Relaxed surfaces of Ga2Be4Ge3SiN10 (C2)

Miller indices refer to the conventional cell with roughly a = 4.2 Å, b = 20.8 Å, c = 4.2 Å, beta = 90.1°. A slab's termination, or an adsorbate's site, needn't be the most stable one. Unless it was free, the lattice is the bulk crystal's, which may come from another functional.

A (101) slab (28 Be, 14 Ga, 21 Ge, 70 N and 7 Si atoms), relaxed in r2SCAN:
140
Lattice="5.9614 0 0 0 21.2484 0 0 0 22.9906" pbc="T T F"
N 1.579 9.342 6.925
N 4.418 9.297 6.933
N 4.444 1.226 6.969
N 4.511 5.128 7.05
N 4.396 17.849 7.012
N 1.575 17.881 7.041
Ga 2.99 0.193 7.135
Ga 5.903 0.199 7.129
N 1.468 1.195 7.099
N 1.373 5.205 7.057
N 1.508 13.666 7.073
N 4.497 13.717 7.087
Ge 2.894 4.369 7.242
Ge 0.034 8.518 7.172
Be 2.981 8.529 7.213
Ge 0.04 17.077 7.221
Be 0.005 4.353 7.282
Si 3.044 12.995 7.312
Be 5.933 12.977 7.302
Be 2.958 17.054 7.265
N 2.922 7.31 8.445
Ga 1.484 10.587 8.39
Ga 4.485 10.567 8.386
Be 1.477 18.999 8.392
N 0.034 20.017 8.411
N 2.903 20.021 8.423
Si 1.467 2.156 8.527
Be 4.454 2.158 8.462
N 5.96 3.12 8.494
Be 1.482 6.267 8.45
Ge 4.465 6.279 8.494
N 0.06 7.277 8.542
N 2.988 11.735 8.477
N 5.96 11.783 8.544
Ge 1.475 14.809 8.532
Be 4.469 14.799 8.463
N 3.023 15.833 8.487
Ge 4.445 19 8.458
N 2.95 3.091 8.575
N 5.887 15.811 8.556
N 1.421 17.946 9.947
N 1.466 1.172 10
N 4.456 1.155 10.029
Be 2.972 4.181 10.042
Ge 5.939 4.183 10.032
N 1.53 5.217 9.979
Ge 2.967 8.365 9.998
Be 5.952 8.382 10.018
N 1.431 9.409 9.971
N 4.508 9.401 9.97
Si 5.947 12.741 10.022
N 4.477 13.723 9.972
Ge 2.97 16.909 10.019
Be 5.94 16.912 10.032
N 4.504 17.971 10.048
Ga 2.956 21.22 9.995
Ga 5.947 21.207 9.989
N 4.404 5.241 10.063
Be 2.97 12.747 10.054
N 1.455 13.732 10.069
N 2.989 3.105 11.445
N 5.895 7.331 11.443
N 0.026 15.847 11.449
Be 1.472 2.128 11.495
Si 4.452 2.12 11.495
N 5.916 3.105 11.546
Ge 1.472 6.279 11.495
Be 4.452 6.278 11.495
N 3.01 7.331 11.548
Ga 1.472 10.574 11.495
Ga 4.452 10.569 11.495
N 2.963 11.779 11.51
N 5.942 11.779 11.48
Be 1.472 14.783 11.495
Ge 4.452 14.783 11.495
N 2.918 15.847 11.542
Ge 1.472 18.975 11.495
Be 4.452 18.997 11.495
N 3.004 20.018 11.493
N 5.901 20.018 11.497
Be 5.933 4.181 12.949
N 4.501 5.241 12.928
Be 5.934 12.747 12.936
N 1.488 13.732 12.922
N 4.401 17.971 12.942
N 1.478 1.172 12.99
N 4.449 1.155 12.962
Ge 2.966 4.183 12.958
N 1.413 5.217 13.012
Be 2.952 8.382 12.972
Ge 5.938 8.365 12.993
N 1.512 9.409 13.02
N 4.397 9.401 13.02
Si 2.957 12.741 12.968
N 4.428 13.723 13.019
Be 2.965 16.912 12.959
Ge 5.935 16.909 12.972
N 1.522 17.946 13.043
Ga 2.958 21.207 13.002
Ga 5.949 21.22 12.995
N 5.955 3.091 14.415
N 2.883 7.277 14.448
N 2.944 11.783 14.447
N 3.017 15.811 14.435
Si 1.477 2.156 14.463
Be 4.451 2.158 14.529
N 2.945 3.12 14.497
Be 1.462 6.267 14.541
Ge 4.44 6.279 14.496
N 0.022 7.31 14.546
N 5.917 11.735 14.513
Ge 1.468 14.809 14.459
Be 4.436 14.799 14.528
N 5.882 15.833 14.503
Ge 4.46 19 14.533
Ga 1.459 10.587 14.601
Ga 4.42 10.567 14.604
Be 1.467 18.999 14.599
N 0.04 20.021 14.568
N 2.91 20.017 14.58
Ge 0.049 4.369 15.749
Be 2.938 4.353 15.708
Be 2.972 12.977 15.689
Si 5.861 12.995 15.679
Be 5.947 17.054 15.726
Ge 2.909 8.518 15.818
Be 5.924 8.529 15.777
Ge 2.904 17.077 15.769
Ga 3.002 0.199 15.862
Ga 5.915 0.193 15.855
N 1.476 1.195 15.891
N 4.394 5.128 15.941
N 1.57 5.205 15.934
N 1.436 13.666 15.917
N 4.408 13.717 15.903
N 1.368 17.881 15.95
N 4.461 1.226 16.022
N 4.509 17.849 15.978
N 1.365 9.342 16.066
N 4.487 9.297 16.058

A (10-1) slab (28 Be, 14 Ga, 21 Ge, 70 N and 7 Si atoms), relaxed in r2SCAN:
140
Lattice="5.965 0 0 0 21.2484 0 0 0 22.9845" pbc="T T F"
N 1.477 1.163 6.97
N 4.455 1.27 6.959
N 4.52 5.328 7.048
N 4.493 9.244 6.967
N 1.51 9.296 6.953
N 1.455 13.849 7.04
N 1.579 18.006 7.048
Ga 3.021 0.199 7.118
Ga 5.894 0.205 7.113
N 1.39 5.355 7.075
N 4.598 13.924 7.061
N 4.408 18.028 7.121
Ge 2.921 4.534 7.234
Si 0.035 8.584 7.248
Be 2.979 8.574 7.238
Ge 3.077 13.093 7.228
Be 0 4.53 7.275
Be 5.964 13.071 7.265
Ge 0.037 17.223 7.255
Be 2.97 17.211 7.289
Be 4.465 2.24 8.414
Ga 1.502 10.603 8.365
Ga 4.486 10.577 8.368
N 0.005 11.795 8.421
Be 1.485 19.087 8.419
N 2.983 20.039 8.434
N 5.935 20.036 8.424
Ge 1.474 2.233 8.475
N 3.029 3.238 8.546
N 5.901 3.272 8.456
Be 1.494 6.408 8.486
Ge 4.47 6.431 8.528
N 0.067 7.419 8.525
N 3.001 11.76 8.488
Ge 1.491 14.954 8.524
Be 4.478 14.958 8.478
N 3.03 15.983 8.487
Si 4.456 19.092 8.482
N 2.93 7.458 8.563
N 5.905 15.954 8.587
N 4.466 1.174 9.943
N 1.474 1.193 10.04
Be 2.978 4.32 10.039
Ge 5.954 4.309 10.021
N 1.53 5.354 9.971
Be 0.001 8.463 10.032
Si 2.973 8.463 10.01
N 1.509 9.436 9.971
N 4.449 9.422 9.971
Be 2.978 12.837 10.035
Ge 5.958 12.823 9.998
N 4.413 13.873 9.956
Ge 2.979 17.06 10.024
Be 5.952 17.065 10.043
N 1.434 18.103 10.031
N 4.507 18.133 9.994
Ga 2.963 21.244 9.989
Ga 5.96 21.233 9.985
N 4.425 5.369 10.077
N 1.536 13.881 10.063
N 2.924 3.25 11.437
N 2.974 11.799 11.446
N 0.023 15.989 11.439
Be 1.48 2.207 11.492
Ge 4.463 2.198 11.492
N 0.036 3.25 11.548
Ge 1.48 6.419 11.492
Be 4.463 6.419 11.492
N 3.012 7.487 11.477
N 5.913 7.487 11.508
Ga 1.48 10.601 11.492
Ga 4.463 10.594 11.492
N 5.951 11.799 11.539
Be 1.48 14.928 11.492
Ge 4.463 14.921 11.492
N 2.937 15.989 11.545
Si 1.48 19.077 11.492
Be 4.463 19.089 11.492
N 0.014 20.043 11.494
N 2.946 20.043 11.49
N 1.486 1.193 12.945
Be 5.948 4.32 12.945
N 4.5 5.369 12.908
Be 5.947 12.837 12.949
N 1.425 13.881 12.921
Be 2.973 17.065 12.942
N 4.459 1.174 13.042
Ge 2.971 4.309 12.963
N 1.43 5.354 13.013
Be 2.959 8.463 12.953
Si 5.952 8.463 12.975
N 1.451 9.436 13.014
N 4.476 9.422 13.013
Ge 2.967 12.823 12.986
N 4.512 13.873 13.029
Ge 5.947 17.06 12.96
N 1.526 18.103 12.954
N 4.418 18.133 12.991
Ga 2.965 21.233 13
Ga 5.962 21.244 12.996
N 5.896 3.238 14.438
N 0.03 7.458 14.422
N 3.02 15.954 14.398
Ge 1.486 2.233 14.51
N 3.024 3.272 14.528
Be 1.467 6.408 14.499
Ge 4.455 6.431 14.456
N 2.893 7.419 14.459
N 5.924 11.76 14.497
Ge 1.469 14.954 14.461
Be 4.447 14.958 14.507
N 5.895 15.983 14.497
Si 4.47 19.092 14.502
Be 4.46 2.24 14.571
Ga 1.458 10.603 14.62
Ga 4.439 10.577 14.616
N 2.955 11.795 14.563
Be 1.475 19.087 14.565
N 2.99 20.036 14.56
N 5.942 20.039 14.55
Be 2.96 4.53 15.709
Si 2.925 8.584 15.737
Be 5.946 8.574 15.746
Be 2.961 13.071 15.719
Ge 2.923 17.223 15.73
Be 5.955 17.211 15.696
Ge 0.039 4.534 15.75
Ge 5.848 13.093 15.757
Ga 3.031 0.205 15.872
Ga 5.904 0.199 15.866
N 4.405 5.328 15.936
N 1.57 5.355 15.909
N 1.505 13.849 15.944
N 4.327 13.924 15.923
N 1.381 18.006 15.937
N 4.517 18.028 15.863
N 1.483 1.163 16.014
N 4.47 1.27 16.025
N 4.432 9.244 16.018
N 1.451 9.296 16.031

A (051) slab (28 Be, 14 Ga, 21 Ge, 70 N and 7 Si atoms), relaxed in r2SCAN with the first 60 atoms held:
140
Lattice="4.2219 0 0 -0.0128 29.9146 0 0 0 23.1493" pbc="T T F"
Be 2.115 1.562 10.042
N 1.044 3.002 9.961
Si 2.108 16.52 10.043
N 1.067 17.934 9.986
N 1.014 0.143 10.093
Ga 2.114 4.588 10.076
N 1.056 9.196 10.094
Be 2.111 10.632 10.137
N 1.119 12.12 10.119
Be 2.11 13.6 10.114
N 1.1 15.075 10.118
Ga 2.107 19.542 10.073
Ge 2.105 25.585 10.132
N 0.984 27.067 10.129
Ge 2.103 28.557 10.113
N 1.024 6.16 10.195
Ge 2.112 7.663 10.159
N 1.084 21.16 10.151
Be 2.106 22.615 10.154
N 1.05 24.051 10.197
Si 0.005 0.081 11.539
N 3.186 1.495 11.482
Be -0.001 15.037 11.538
N 3.15 16.477 11.457
Ga 0.004 3.103 11.569
N 3.203 4.721 11.647
Be 0.003 6.176 11.649
Ge 0.001 9.145 11.628
N 3.102 10.628 11.625
Ge 0 12.117 11.608
N 3.119 13.618 11.589
Ga -0.003 18.063 11.572
N 3.162 22.671 11.589
Be -0.005 24.107 11.632
N 3.225 25.595 11.615
Be -0.006 27.075 11.609
N 3.206 28.551 11.614
N 3.169 7.612 11.692
N 3.13 19.635 11.69
Ge -0.004 21.138 11.654
N 1.046 0.037 12.953
Si 2.111 13.556 13.034
N 1.07 14.97 12.978
Be 2.105 28.512 13.033
Ga 2.116 1.624 13.067
Ge 2.115 4.698 13.15
N 1.058 6.232 13.085
Be 2.114 7.668 13.128
N 1.122 9.156 13.11
Be 2.112 10.636 13.105
N 1.102 12.111 13.109
Ga 2.11 16.578 13.064
N 1.087 18.196 13.143
Be 2.108 19.651 13.145
Ge 2.107 22.62 13.123
N 0.986 24.103 13.12
Ge 2.106 25.592 13.104
N 1.003 27.093 13.084
N 1.026 3.196 13.186
N 1.053 21.087 13.188
N 1.223 5.944 7.004
N 1.219 20.903 6.985
N 1.043 0.075 7.085
N 1.078 3.107 7.148
N 0.95 9.169 7.078
N 1.134 12.21 7.149
N 1.107 17.979 7.139
N 1.066 24.188 7.107
Ga 1.932 7.604 7.177
N 1.188 15.088 7.169
Ga 1.947 22.586 7.196
N 1.02 26.955 7.177
Ge 1.95 1.581 7.328
Be 1.959 4.569 7.298
Si 1.908 19.379 7.296
Ge 1.904 28.428 7.308
Ge 1.908 10.62 7.356
Be 1.921 13.686 7.404
Be 1.882 16.535 7.352
Be 1.879 25.589 7.371
Si 0.02 3.074 8.534
N 3.214 4.45 8.468
Ga 0.031 6.101 8.475
Ge 0.016 15.108 8.515
Be 4.197 17.956 8.456
N 3.201 19.448 8.45
Ga 0.002 21.037 8.522
Be 4.205 0.1 8.623
N 3.28 1.57 8.571
N 3.215 7.719 8.621
Be 4.197 9.144 8.627
Ge 4.213 12.151 8.614
N 3.112 13.606 8.632
N 3.12 16.604 8.605
Ge 0.004 24.123 8.598
N 3.145 25.644 8.577
Be 4.19 27.05 8.578
N 3.243 28.566 8.591
N 3.202 10.573 8.667
N 3.158 22.612 8.665
N 3.152 13.493 14.473
N 3.198 28.445 14.505
Ga 0.017 0.136 14.62
N 3.128 7.651 14.606
Ge 4.214 9.113 14.621
N 3.169 10.671 14.606
Be 4.19 12.096 14.566
N 3.235 19.723 14.632
Be 4.202 21.159 14.614
N 3.261 22.616 14.638
N 3.194 25.583 14.624
Si -0.003 27.021 14.583
N 3.245 1.746 14.662
Be 4.212 3.241 14.711
N 3.18 4.623 14.685
Ge 0.031 6.155 14.723
Ga 0.028 15.059 14.666
N 3.157 16.661 14.709
Ge 0.012 18.128 14.662
Be 4.207 24.138 14.658
Be 1.941 7.607 15.817
Si 1.893 10.623 15.76
Be 1.879 25.583 15.803
Be 1.908 4.742 15.892
Be 1.947 16.594 15.917
Ge 1.948 19.661 15.922
Ge 1.917 22.726 15.925
Ga 1.951 28.501 15.94
Ge 1.925 1.851 15.963
N 1.213 9.124 16.018
Ga 1.924 13.588 15.97
N 1.052 24.21 16.05
N 0.996 26.948 15.962
N 1.053 3.335 16.106
N 1.223 6.197 16.051
N 1.015 11.99 16.053
N 1.148 18.095 16.148
N 1.158 0.222 16.213
N 1.171 15.227 16.181
N 1.033 21.166 16.163

A (150) slab (16 Be, 8 Ga, 12 Ge, 40 N and 4 Si atoms), relaxed in r2SCAN with the first 40 atoms held:
80
Lattice="4.2114 0 0 0.0064 14.9759 0 0 0 24.6355" pbc="T T F"
N 3.187 13.507 9.965
Si 0.012 14.925 10.024
N 3.147 1.351 10.053
Ge 0.006 2.874 10.094
Be 0.008 5.845 10.118
N 3.239 7.334 10.126
Be 0.009 8.823 10.135
N 3.199 10.277 10.13
Ga 0.01 11.896 10.057
N 3.159 4.405 10.151
N 1.047 14.974 11.441
Be 2.112 1.437 11.52
N 1.077 2.904 11.617
Be 2.113 4.361 11.592
N 1.068 5.802 11.557
Ge 2.115 7.337 11.61
N 0.99 8.821 11.623
Ge 2.116 10.306 11.637
Ga 2.117 13.387 11.551
N 1.033 11.812 11.675
N 3.183 1.507 12.96
Si 0.008 2.924 13.019
N 3.149 4.326 13.049
Ge 0.009 5.849 13.089
N 3.161 7.381 13.146
Be 0.01 8.82 13.113
N 3.242 10.31 13.121
Be 0.012 11.798 13.13
N 3.201 13.253 13.125
Ga 0.013 14.872 13.052
N 1.044 2.974 14.437
Ga 2.113 1.387 14.546
Be 2.115 4.413 14.516
N 1.08 5.879 14.612
Be 2.116 7.336 14.587
N 1.071 8.778 14.552
Ge 2.117 10.313 14.606
N 0.992 11.797 14.618
Ge 2.118 13.281 14.632
N 1.036 14.788 14.67
N 3.35 10.502 6.964
N 3.219 13.392 7.037
N 3.124 1.504 7.105
N 3.163 7.197 7.066
N 3.313 4.339 7.185
Ga 4.066 8.766 7.171
Ge 4.008 0.037 7.262
Be 3.998 2.903 7.35
Si 4.062 11.975 7.271
Be 4.01 5.765 7.373
N 1.129 12.01 8.413
Be 2.089 1.417 8.545
Ge 2.122 4.337 8.511
Ga 2.13 10.358 8.519
Be 2.09 13.478 8.533
N 1.065 2.792 8.56
N 0.988 5.834 8.624
Ge 2.13 7.27 8.587
N 1.062 8.819 8.629
N 1.094 14.887 8.608
N 3.207 4.487 16.004
N 3.15 7.306 16.041
Ga 0.028 2.92 16.081
Si 0.016 5.947 16.056
N 3.181 10.394 16.138
N 3.263 13.314 16.146
Be 4.205 14.756 16.122
N 3.264 1.257 16.165
Ge 0.026 8.84 16.182
Be 4.208 11.769 16.162
Be 1.905 7.42 17.247
Be 1.916 10.282 17.338
Ga 1.967 4.514 17.431
Ge 1.923 13.161 17.44
Ge 1.965 1.274 17.456
N 0.989 6.028 17.462
N 1.236 8.847 17.492
N 1.053 11.684 17.571
N 1.159 2.836 17.71
N 1.048 14.75 17.665

A (11-1) slab (16 Be, 8 Ga, 12 Ge, 40 N and 4 Si atoms), relaxed in r2SCAN with the first 32 atoms held:
80
Lattice="5.965 0 0 1.495 10.7282 0 0 0 25.2708" pbc="T T F"
Ge 1.48 5.752 10.504
Be 4.463 5.753 10.504
N 3.016 6.796 10.63
N 5.909 6.791 10.67
Ga 1.48 9.909 11.087
Ga 4.463 9.904 11.087
N 1.479 0.375 11.209
N 4.457 0.363 11.299
Ge 2.968 3.467 11.689
Be 5.95 3.474 11.689
N 4.5 4.515 11.784
N 1.436 4.501 11.885
Be 2.968 7.549 12.261
Si 5.95 7.551 12.261
N 1.453 8.506 12.393
N 4.482 8.505 12.397
Ge 1.473 1.194 12.875
Be 4.455 1.187 12.874
N 5.895 2.234 12.969
N 3.015 2.22 13.07
Be 1.473 5.339 13.456
Ge 4.455 5.337 13.456
N 2.919 6.376 13.622
N 5.992 6.382 13.582
Ga 1.473 9.49 14.038
Ga 4.455 9.494 14.039
N 5.949 10.689 14.161
N 2.962 10.677 14.25
Be 2.96 3.06 14.641
Ge 5.943 3.053 14.64
N 1.51 4.101 14.736
N 4.411 4.087 14.837
Ge 1.543 2.013 7.037
N 5.917 2.853 7.126
N 1.481 0.194 7.192
Be 4.435 2.118 7.245
N 3.032 2.915 7.186
N 6.05 7.129 7.727
Be 1.483 6.302 7.834
Ge 4.509 6.302 7.801
N 2.921 7.136 7.785
Ga 4.553 10.164 7.897
Ga 7.36 10.165 7.893
N 4.461 0.727 8.218
Be 2.95 3.848 8.645
Ge 5.987 3.846 8.68
N 1.535 4.897 8.805
N 4.416 4.818 8.878
Si 2.968 7.976 9.306
Be 5.958 7.959 9.29
N 1.507 8.946 9.37
N 4.434 8.942 9.369
Ge 4.449 1.565 9.929
N 2.893 2.607 10.01
N 6.003 2.604 10.095
Be 1.463 1.752 10.263
Si 2.965 7.184 15.223
Be 5.938 7.198 15.218
N 1.486 8.101 15.355
N 4.436 8.108 15.351
Ge 4.459 0.724 15.892
Be 1.464 0.766 15.903
N 2.915 1.782 15.912
N 5.991 1.796 16.01
Ge 1.467 4.964 16.422
Be 4.447 4.945 16.469
N 5.873 5.94 16.541
N 3.011 5.973 16.506
N 2.95 10.241 16.986
Ga 1.481 9.143 17.216
Ga 4.429 9.164 17.218
N 5.943 10.244 17.215
Ge 3.022 2.881 17.394
Be 5.937 2.878 17.359
N 1.419 3.631 17.697
N 4.551 3.673 17.668
Si 5.909 6.958 17.946
Be 2.965 6.933 17.965
N 1.457 7.541 18.308
N 4.429 7.592 18.33

A (111) slab (16 Be, 8 Ga, 12 Ge, 40 N and 4 Si atoms), relaxed in r2SCAN with the first 32 atoms held:
80
Lattice="5.9614 0 0 -1.4941 10.7283 0 0 0 25.362" pbc="T T F"
N 0.064 0.16 10.574
N 2.954 0.161 10.57
Be 1.509 1.185 10.716
Ge 4.49 1.192 10.717
N -0.032 4.306 11.113
N 3.05 4.294 11.194
Ge 1.509 5.336 11.299
Be 4.49 5.337 11.299
N 0.021 8.3 11.692
N 2.998 8.294 11.737
Ga 1.509 9.493 11.882
Ga 4.49 9.489 11.882
N 1.564 2.025 12.288
N 4.442 2.011 12.39
Ge 0.022 3.052 12.484
Be 3.003 3.058 12.485
N 4.473 6.177 12.877
N 1.533 6.164 12.966
Be 0.022 7.134 13.057
Si 3.003 7.135 13.057
N 1.558 10.474 13.528
N 4.448 10.475 13.524
Ge 1.516 0.778 13.671
Be 4.497 0.771 13.67
N 0.077 3.88 14.147
N 2.956 3.891 14.067
Be 1.516 4.923 14.253
Ge 4.497 4.922 14.252
N 3.009 7.886 14.645
N 0.024 7.879 14.691
Ga 1.516 9.074 14.835
Ga 4.497 9.079 14.836
N 1.505 7.001 7.074
N 4.5 7.067 7.084
Be 0.06 7.689 7.4
Si 2.966 7.656 7.431
N -0.064 0.644 7.56
N 3.064 0.673 7.575
Be 1.55 5.495 7.848
Ge 1.488 1.408 7.922
Be 4.494 1.407 7.957
N 2.994 4.704 8.146
Ge 4.553 5.638 8.276
N 0.16 4.725 8.352
N 2.992 8.766 8.746
N 0.021 8.721 8.797
Ga 1.498 9.933 8.824
Ga 4.493 9.92 8.818
N 4.545 2.45 9.336
N 1.461 2.452 9.445
Be 0.04 3.481 9.488
Ge 3.003 3.496 9.485
N 4.512 6.563 10.019
N 1.498 6.664 10.049
Si -0.002 7.542 10.109
Be 3.018 7.52 10.134
N 4.549 1.6 15.265
Be 0.041 2.613 15.343
N 1.458 1.595 15.363
Ge 2.991 2.645 15.427
N 1.519 5.772 15.827
N 4.531 5.735 15.928
Si 0.049 6.706 16
Be 3.002 6.722 16.021
N 1.47 10.05 16.572
N 4.559 10.047 16.583
Be 1.536 0.329 16.742
Ge 4.508 0.339 16.677
Be 4.533 4.396 16.944
N 3.115 3.519 17.123
N 0.01 3.623 17.161
Ge 1.601 4.689 17.374
N 3.004 7.416 17.647
N 0.034 7.455 17.559
Ga 1.55 8.47 17.642
Ga 4.47 8.455 17.64
Be 3.039 2.109 18.109
N 1.652 1.269 18.223
Ge 0.117 2.092 18.151
N 4.475 1.287 18.266
